Relaxed structures from a DFT study of randomly placed Ta vacancies in TaN (Fm-3m); 2.9 per 100 lattice sites, or 6% of the Ta sites

They can include metastable forms, forms that only their symmetry keeps from distorting, and reference structures, such as a clean host or a free molecule. Many lattices were held, and may come from another functional. Learned potentials proposed many of the starting structures, and made any amorphous part.

A periodic cell (104 N and 98 Ta atoms), relaxed in PBEsol with the lattice free:
202
Lattice="10.9841 6.5276 0.0055 -6.5729 8.6685 -6.5263 -4.3764 6.5076 10.8802" pbc="T T T"
Ta -6.47 8.652 -6.4
Ta -0.105 8.622 -4.443
N -4.275 10.91 -4.354
Ta -0.107 12.941 -4.355
N 2.151 12.984 -4.353
N 4.269 15.037 -4.385
Ta 2.128 15.11 -4.44
N -4.335 6.513 -4.34
Ta -4.534 8.704 -4.347
N -2.336 8.721 -4.273
N 0.123 10.771 -4.282
Ta -2.082 10.927 -4.349
Ta 2.337 10.878 -4.289
N -2.167 13.048 -4.173
Ta 4.438 15.229 -2.365
Ta -4.471 6.444 -2.34
N 0.117 8.741 -2.256
Ta 4.389 10.88 -2.346
N 0.036 4.363 -2.179
N -2.325 6.469 -2.238
Ta 2.3 8.635 -2.219
Ta 6.668 8.726 -2.198
Ta -4.403 10.858 -2.177
N -2.257 10.852 -2.206
N -4.504 13.016 -2.198
N 0.128 13.032 -2.212
Ta 2.364 12.96 -2.215
N 4.459 13.048 -2.162
Ta -0.083 15.191 -2.247
N 2.197 15.179 -2.198
Ta -2.252 4.302 -2.058
N 2 6.498 -2.109
Ta -0.176 6.587 -2.077
N -4.331 8.638 -2.148
Ta -2.086 8.642 -2.117
N 4.492 8.691 -2.12
N 2.163 10.809 -2.093
N -6.607 10.901 -2.133
Ta -0.121 10.908 -2.102
N 6.557 10.863 -2.103
N 4.29 15.215 -0.201
Ta -2.026 10.885 -0.074
Ta -0.059 12.899 -0.052
N -6.678 12.967 -0.098
N -4.227 15.132 -0.09
N 0.083 15.101 -0.06
N 2.289 17.43 -0.134
Ta 2.087 2.093 0.01
N -0.097 2.224 -0.011
N 2.068 4.283 -0.041
N 6.536 4.339 -0.019
Ta -0.186 4.419 0.014
Ta -2.172 6.427 -0.039
N -4.384 6.503 -0.016
Ta 2.317 6.454 0.003
N 4.526 6.539 0.013
Ta 6.726 6.559 -0.002
N 8.942 6.581 -0.046
Ta -4.537 8.683 0.047
N 2.122 8.668 -0.016
N 6.543 8.711 0.034
Ta -0.108 8.778 -0.036
N -4.23 10.833 -0.023
N 4.46 10.892 -0.038
Ta -4.44 12.997 -0.018
N 2.161 13.066 -0.046
Ta -2.065 15.187 0.003
Ta 4.31 4.344 0.121
N 0.084 6.581 0.074
N -2.324 8.661 0.069
Ta 4.384 8.713 0.114
Ta 8.681 8.746 0.103
Ta -6.464 10.823 0.057
N 0.111 10.836 0.097
Ta 2.249 10.857 0.125
N -2.204 13.022 0.071
Ta 4.37 13.062 0.067
Ta 2.19 15.296 0.084
Ta 0.056 17.314 0.084
N -2.233 4.32 0.243
Ta 6.695 10.841 0.151
Ta 4.437 15.173 2.007
N 0.103 4.298 2.144
N -2.219 6.552 2.114
N 2.114 6.563 2.141
N 8.825 8.608 2.146
N 0.035 8.666 2.107
Ta -4.508 10.885 2.107
N -2.264 10.887 2.107
Ta 2.271 12.911 2.139
Ta -6.468 13.02 2.065
N 0.105 13.069 2.12
Ta -4.456 15.231 2.083
Ta -0.01 15.261 2.148
Ta -2.037 17.253 2.114
Ta 2.158 17.329 2.07
Ta 0.11 19.596 2.066
Ta 0.048 2.113 2.18
Ta 2.33 4.414 2.154
Ta -4.286 6.514 2.208
Ta -0.145 6.467 2.236
N 6.548 6.485 2.153
N -4.346 8.72 2.232
Ta 2.198 8.722 2.191
N 4.469 8.698 2.185
N 2.024 10.813 2.187
Ta 4.304 10.843 2.178
N 6.483 10.888 2.189
N -8.696 13.003 2.214
N -4.256 13.055 2.234
N -2.25 15.092 2.167
Ta 4.407 6.53 2.258
Ta -2.1 8.785 2.254
N -6.691 10.83 2.268
Ta -2.025 12.943 2.265
N 4.494 13.02 2.298
N 2.223 15.138 2.256
N -6.663 15.194 2.267
N -4.194 17.418 2.276
N 0.065 17.462 2.341
Ta 8.774 8.719 4.146
N -2.262 4.301 4.23
Ta -0.105 8.757 4.229
Ta 2.27 10.903 4.246
Ta 6.66 10.871 4.193
N 4.461 15.145 4.208
Ta -0.156 4.416 4.26
Ta -2.162 6.429 4.271
Ta 2.374 6.494 4.279
Ta 4.441 8.598 4.262
Ta -2.058 10.837 4.256
N -4.316 10.947 4.286
N -6.661 12.986 4.266
Ta -0.078 12.982 4.267
N 2.114 13.085 4.327
N -8.636 15.117 4.33
N -4.207 15.195 4.255
Ta -2.009 15.2 4.314
N 0.186 15.174 4.334
N -6.655 17.342 4.304
N 2.221 17.393 4.305
N 0.036 19.529 4.294
N 4.431 6.366 4.403
N -4.402 6.548 4.408
N 0.089 6.57 4.401
N -2.263 8.638 4.436
N 2.154 8.695 4.392
N 6.624 8.682 4.39
Ta -4.427 8.801 4.425
N 4.461 10.795 4.383
N 0.088 10.86 4.395
Ta -4.461 17.312 4.431
N -2.197 17.386 4.355
Ta -2.17 19.585 4.386
Ta -6.566 10.807 4.476
Ta -8.825 12.99 4.545
N -2.275 13.017 4.469
Ta 4.309 12.971 4.478
Ta -4.48 13.087 4.451
Ta -6.435 15.18 4.456
Ta 2.348 15.293 4.484
Ta 0.027 17.35 4.591
N -0.053 8.614 6.444
N 6.487 10.771 6.398
N -2.155 10.917 6.432
Ta 4.352 15.339 6.438
Ta -2.3 4.369 6.499
N -2.039 6.551 6.469
N 4.384 8.746 6.468
Ta -4.327 10.786 6.505
N 2.151 10.781 6.458
Ta -6.503 13.011 6.47
N 0.141 12.967 6.494
Ta 2.333 12.979 6.536
N -2.27 15.245 6.472
Ta 0.001 15.193 6.537
Ta -4.253 6.393 6.631
Ta 0.152 6.452 6.609
N -4.463 8.569 6.557
Ta 2.154 8.619 6.622
Ta -2.269 8.713 6.619
Ta -0.018 10.787 6.622
N -6.537 10.901 6.648
Ta 4.322 10.967 6.588
N -4.254 12.957 6.625
Ta -2.06 13.106 6.645
N 4.56 13.156 6.598
N 2.194 15.193 6.561
N 0.148 17.408 6.561
Ta -2.28 6.543 8.644
Ta 0.178 8.712 8.643
Ta -2.093 10.875 8.626
Ta -4.258 8.651 8.699
N 4.53 10.784 8.747
Ta 2.335 10.937 8.674
Ta -0.135 13.007 8.692
Ta 4.288 13.004 8.713
N 2.043 13.08 8.691
N 4.498 15.177 8.655
N -2.016 8.708 8.773
N 0.132 10.873 8.818
N 6.479 13.052 8.809

A periodic cell (104 N and 98 Ta atoms), relaxed in PBEsol with the lattice free:
202
Lattice="-10.8519 -0.0023 -6.6531 -4.3206 8.6344 8.8406 4.3231 8.6338 -8.8384" pbc="T T T"
Ta -4.344 8.627 -13.472
N -6.534 8.652 -13.234
N -6.548 6.474 -11.25
N -8.644 8.625 -11.151
N -4.358 8.604 -11.236
N -6.571 10.822 -11.205
N -0.067 8.627 -11.134
Ta -4.382 6.42 -10.977
Ta -8.718 6.468 -11.001
Ta -6.526 8.659 -10.962
N -8.687 12.911 -10.991
Ta -2.207 8.647 -10.897
Ta -4.406 10.78 -10.919
Ta -8.678 4.3 -9.033
Ta -6.51 6.567 -9.02
Ta -4.326 8.656 -8.986
Ta -2.204 6.57 -8.934
Ta -6.602 10.717 -8.903
Ta -2.105 10.734 -8.923
N -8.655 10.805 -8.924
Ta -8.702 12.979 -8.883
N -6.503 4.346 -8.781
N -8.628 6.489 -8.803
N -0.084 6.641 -8.8
N -6.548 8.64 -8.8
N 2.157 8.575 -8.816
N -6.485 12.906 -8.768
N -4.359 6.497 -8.699
N -2.129 8.659 -8.725
N -4.326 10.79 -8.686
N -6.581 2.163 -6.811
N -8.698 4.265 -6.843
N -4.391 4.314 -6.838
N -6.543 6.5 -6.801
Ta 0.038 6.534 -6.759
N -4.414 8.633 -6.789
N -6.541 10.799 -6.767
N -4.388 12.932 -6.778
N -6.537 15.094 -6.767
N -2.167 6.466 -6.738
Ta 2.092 8.616 -6.712
N -8.683 8.674 -6.749
N -2.131 10.8 -6.695
N 2.237 10.79 -6.694
N -8.647 12.94 -6.746
Ta -8.744 2.086 -6.58
Ta -10.871 4.288 -6.567
Ta -8.721 6.466 -6.625
N 2.247 6.464 -6.616
Ta -10.662 8.66 -6.616
Ta -6.7 8.689 -6.621
N -0.032 8.65 -6.56
Ta -6.597 12.947 -6.585
Ta -10.677 12.966 -6.597
Ta -6.534 4.342 -6.542
Ta -2.262 4.305 -6.496
Ta -4.384 6.49 -6.503
Ta -2.195 8.639 -6.542
Ta -4.352 10.78 -6.494
Ta 0.055 10.791 -6.486
Ta -2.23 12.951 -6.422
Ta -8.688 12.967 -4.659
Ta -6.491 2.148 -4.583
Ta -10.746 2.205 -4.608
Ta -8.64 4.346 -4.613
Ta -4.297 4.297 -4.551
Ta -6.462 6.434 -4.574
Ta -10.726 6.452 -4.622
Ta -8.674 8.686 -4.578
Ta -4.26 8.674 -4.573
Ta -6.469 10.788 -4.612
Ta -10.703 15.104 -4.635
Ta -6.471 15.123 -4.598
Ta -2.23 6.409 -4.539
N -0.049 6.482 -4.55
Ta -10.762 10.765 -4.508
Ta -2.145 10.842 -4.466
Ta -4.305 12.979 -4.522
Ta 0.063 4.29 -4.424
N -10.884 8.602 -4.396
N -6.481 8.617 -4.375
N -8.626 10.823 -4.375
Ta 2.068 10.773 -4.421
N -10.879 12.954 -4.37
N -6.525 12.961 -4.35
N -8.617 15.106 -4.366
N -8.626 2.165 -4.279
N -10.845 4.328 -4.345
N -6.474 4.29 -4.283
N -8.6 6.513 -4.32
N -2.112 8.61 -4.292
Ta 0.071 8.676 -4.348
N -0.042 10.898 -4.347
N -2.126 12.974 -4.274
N -4.337 2.144 -4.233
N -2.132 4.277 -4.246
N -4.351 6.489 -4.246
N -4.327 10.823 -4.242
N -4.306 15.119 -4.223
N -8.726 12.935 -2.451
Ta 0.067 2.199 -2.365
N -8.637 4.328 -2.405
N -4.387 4.32 -2.359
N -10.897 6.499 -2.4
Ta 0.132 6.561 -2.367
N -4.45 8.611 -2.373
N -8.737 8.663 -2.388
N -10.908 10.778 -2.367
N -6.506 10.79 -2.365
N -6.522 2.169 -2.323
N -2.147 2.211 -2.291
N -6.529 6.495 -2.337
N -2.115 6.494 -2.33
N -2.116 10.745 -2.281
N -4.423 12.911 -2.299
N -6.508 15.1 -2.324
N -0.029 4.361 -2.181
N -13.025 8.648 -2.191
Ta -10.928 8.659 -2.168
Ta -8.714 10.808 -2.152
Ta 0.17 10.765 -2.243
Ta -10.891 12.889 -2.165
Ta 0.098 15.014 -2.213
N -2.143 15.122 -2.212
Ta -6.53 4.339 -2.057
Ta -10.786 4.359 -2.121
Ta -8.745 6.515 -2.096
Ta -2.279 8.612 -2.07
N -0.058 8.642 -2.142
Ta -6.587 8.656 -2.088
Ta -4.321 10.733 -2.051
Ta -6.596 12.925 -2.091
Ta -2.231 12.894 -2.145
N -0.012 12.905 -2.115
Ta -4.34 2.156 -2.024
Ta -2.259 4.381 -2.032
Ta -4.329 6.483 -2.049
Ta -4.342 15.084 -2.026
N -0.057 2.142 -0.164
Ta -8.613 4.286 -0.153
N -0.036 6.466 -0.18
Ta -8.606 8.639 -0.161
Ta -10.826 10.807 -0.206
Ta -8.614 12.998 -0.187
Ta -2.239 2.075 -0.069
Ta -4.316 4.336 -0.066
Ta -10.835 6.437 -0.102
Ta -6.515 6.414 -0.105
N -12.976 6.514 -0.09
Ta -2.201 6.48 -0.096
Ta -4.304 8.665 -0.107
Ta -6.545 10.756 -0.125
Ta -2.265 10.8 -0.073
Ta -4.256 13.032 -0.055
N -0.029 15.112 -0.086
Ta -12.997 8.684 -0.026
N -0.051 10.803 -0.033
Ta -2.272 15.067 0.007
N -10.812 8.629 0.05
N -2.102 8.643 0.122
N -12.98 10.794 0.052
N -8.689 10.817 0.135
N -2.033 12.926 0.071
N -6.446 12.964 0.119
N -4.334 2.142 0.169
N -6.468 4.271 0.19
N -2.182 4.285 0.175
N -8.664 6.464 0.155
N -4.363 6.511 0.196
N -6.463 8.584 0.152
N -4.421 10.847 0.156
N -8.714 8.613 2.032
N -6.468 6.469 2.146
N -2.096 6.508 2.13
N -12.972 8.497 2.07
N -4.402 8.628 2.122
N -6.543 10.784 2.088
N -2.137 10.795 2.139
N -4.364 4.309 2.161
Ta -15.085 8.623 2.224
N -4.399 12.965 2.186
Ta -10.879 8.58 2.287
Ta -2.241 8.7 2.328
Ta -8.748 10.775 2.347
Ta -2.23 12.907 2.286
Ta -2.219 4.342 2.386
Ta -8.697 6.441 2.364
Ta -4.292 6.437 2.394
Ta -6.585 8.628 2.382
Ta -4.331 10.781 2.367
Ta -8.615 8.625 4.316
Ta -6.468 10.781 4.325
Ta -2.242 6.405 4.372
Ta -6.437 6.466 4.378
Ta -4.27 8.608 4.376
N -4.231 10.77 4.433
N -2.14 12.845 4.354
N -4.344 6.365 4.527
N -10.809 8.639 4.527
N -6.459 8.636 4.617
N -4.368 8.627 6.625
Ta -6.623 8.693 6.797

A periodic cell (104 N and 98 Ta atoms), relaxed in PBEsol with the lattice free:
202
Lattice="0.0147 -8.8162 8.6995 -4.3327 8.7897 8.665 -13.0131 -2.1893 -2.1819" pbc="T T T"
N -8.598 -2.115 -0.07
Ta -10.771 -2.353 -0.04
N -10.86 -0.087 -0.018
Ta -6.43 -2.259 0.089
N -12.917 -2.121 0.085
Ta -0.055 -0.026 0.097
N -13.069 -4.537 2.099
N -8.681 -4.466 2.129
Ta -8.573 -2.291 2.121
Ta -4.464 -2.248 2.127
N -10.787 -2.101 2.136
N -13.013 -0.131 2.125
N -8.605 -0.095 2.127
Ta -2.094 -0.055 2.078
Ta -4.387 2.094 2.071
Ta -10.883 -4.312 2.231
Ta -12.971 -2.338 2.243
N -6.517 -2.23 2.186
N -4.318 -0.057 2.212
Ta -10.823 0.097 2.188
Ta -12.981 2.108 2.165
Ta -8.64 2.107 2.2
N -2.247 -2.218 2.269
N -2.209 2.077 2.317
Ta -8.663 0.103 4.198
N -10.86 4.291 4.214
Ta -6.556 -6.618 4.349
N -8.703 -6.533 4.324
Ta -8.652 -4.39 4.25
N -2.155 -4.386 4.289
Ta -12.914 -4.306 4.302
Ta -10.854 -2.351 4.324
Ta -6.509 -2.298 4.295
N -8.681 -2.141 4.315
N -4.365 -2.104 4.285
N -6.539 -0.107 4.33
Ta -13.018 0.113 4.299
Ta -4.414 0.115 4.346
N -2.164 0.053 4.271
Ta -6.497 2.044 4.294
Ta -15.082 2.055 4.305
Ta -10.785 2.067 4.328
N -4.341 2.334 4.274
N -12.928 2.36 4.3
N -6.539 4.295 4.332
Ta -10.812 -6.769 4.424
N -13.037 -6.547 4.371
N -10.796 -4.58 4.379
N -6.515 -4.449 4.397
Ta -4.349 -4.347 4.361
N -13.018 -2.086 4.406
N -10.846 -0.155 4.369
N -8.644 2.34 4.396
N -15.189 4.231 4.426
Ta -2.216 -2.185 4.464
Ta -2.169 2.271 4.48
N -13.003 -8.884 6.435
Ta -6.552 -8.658 6.439
Ta -4.27 -6.688 6.426
Ta -2.247 -4.459 6.391
Ta -2.154 -0.184 6.45
N -8.62 -0.143 6.424
Ta -13.029 2.053 6.435
N -6.499 2.339 6.433
Ta -10.815 4.524 6.403
Ta -13.025 6.511 6.412
Ta -10.794 -8.683 6.494
N -10.791 -6.533 6.527
N -6.48 -6.54 6.528
N -12.97 -4.519 6.488
N -8.65 -4.479 6.477
Ta -10.647 -4.383 6.547
Ta -8.648 -2.317 6.535
Ta -4.218 -2.305 6.461
N -10.866 -2.152 6.508
N -6.434 -2.159 6.507
N -12.932 -0.156 6.481
N -4.316 -0.137 6.518
Ta -10.762 0.115 6.536
Ta -6.469 0.079 6.53
Ta -4.336 2.082 6.478
N -15.221 2.269 6.498
N -10.84 2.319 6.519
N -12.956 4.254 6.49
N -8.636 4.278 6.543
N -4.268 4.287 6.535
Ta -6.463 4.54 6.498
Ta -8.703 6.513 6.508
N -8.672 -8.862 6.553
Ta -13.007 -6.702 6.605
N -2.11 -6.557 6.561
N -4.419 -4.497 6.577
Ta -6.668 -4.384 6.612
Ta -13.075 -2.325 6.579
N -2.035 -2.336 6.637
Ta -15.117 0.048 6.588
N -2.158 2.014 6.63
Ta -8.653 2.06 6.554
Ta -15.09 4.506 6.6
N -4.225 6.659 8.529
N -2.214 -8.858 8.599
N -6.501 -8.842 8.644
Ta -10.655 -6.669 8.621
N -4.366 -6.46 8.599
N -2.165 -4.442 8.615
Ta -15.055 -2.39 8.633
N -4.416 -2.063 8.602
N -2.255 0.004 8.641
Ta -6.479 2.099 8.613
N -12.931 2.32 8.588
N -10.881 4.353 8.612
Ta -13.04 -8.726 8.652
N -8.636 -6.592 8.724
Ta -6.602 -6.647 8.689
N -12.903 -6.495 8.734
N -10.831 -4.478 8.669
N -6.533 -4.453 8.736
Ta -13.055 -4.286 8.665
Ta -10.667 -2.345 8.692
Ta -6.672 -2.314 8.696
N -12.886 -2.097 8.731
N -8.677 -2.115 8.692
N -15.227 -0.204 8.71
N -10.896 -0.136 8.651
N -6.605 -0.11 8.71
Ta -13.043 0.1 8.671
Ta -8.743 0.091 8.652
Ta -4.454 0.133 8.663
Ta -15.07 2.018 8.675
Ta -10.785 2.15 8.739
N -8.626 2.349 8.723
N -4.288 2.348 8.662
N -15.232 4.215 8.747
N -6.601 4.313 8.655
Ta -13.022 4.496 8.695
Ta -8.791 4.55 8.714
Ta -4.428 4.529 8.677
Ta -6.42 6.547 8.721
N -8.587 6.756 8.666
Ta -8.629 -8.736 8.751
Ta -4.401 -8.664 8.811
Ta -2.19 -6.637 8.785
Ta -4.339 -4.257 8.764
Ta -2.205 -2.238 8.785
Ta -4.348 -2.304 10.748
Ta -4.387 6.628 10.745
N -15.167 -6.536 10.81
N -10.799 -6.495 10.835
Ta -2.081 -4.584 10.809
N -12.961 -4.483 10.838
Ta -10.619 -4.295 10.777
Ta -6.514 -4.266 10.841
N -15.255 -2.139 10.786
N -6.548 -2.107 10.846
N -4.274 -0.057 10.85
Ta -15.305 0.043 10.84
Ta -10.835 0.05 10.779
N -8.669 0.103 10.839
Ta -12.881 2.134 10.794
N -6.559 2.21 10.816
Ta -4.422 2.174 10.844
Ta -6.458 4.367 10.827
N -6.495 -6.52 10.859
N -8.618 -4.493 10.931
N -4.276 -4.514 10.921
Ta -15.227 -4.343 10.934
Ta -13.047 -2.264 10.88
N -10.844 -2.171 10.851
N -13.081 -0.068 10.873
Ta -6.512 0.025 10.868
N -15.112 2.265 10.871
N -10.8 2.314 10.869
Ta -8.715 2.265 10.919
N -8.659 4.42 10.853
N -4.235 4.403 10.86
N -2.178 -2.404 10.96
N -4.381 -2.046 12.895
N -10.824 -0.084 12.929
Ta -17.293 0.018 12.9
Ta -13.025 -4.266 13.014
Ta -15.071 -2.373 12.958
Ta -10.692 -2.303 13.005
Ta -6.563 -2.263 13.005
N -12.892 -2.059 12.997
N -8.632 -2.082 12.979
N -15.112 -0.189 13.004
N -6.541 -0.039 12.992
Ta -8.662 0.096 13.034
Ta -4.412 0.152 13.029
N -4.558 2.193 12.966
N -8.654 2.271 13.008
Ta -4.325 4.239 13.04
Ta -4.366 -4.258 13.074
Ta -8.689 -4.241 13.056
Ta -12.974 0.133 13.083
Ta -4.336 -2.307 15.06
N -15.201 -2.113 15.144
Ta -6.556 0.126 15.101
N -10.856 -2.086 15.234
N -6.507 -2.06 15.221
N -4.312 -0.04 15.216
N -8.711 -0.1 15.253
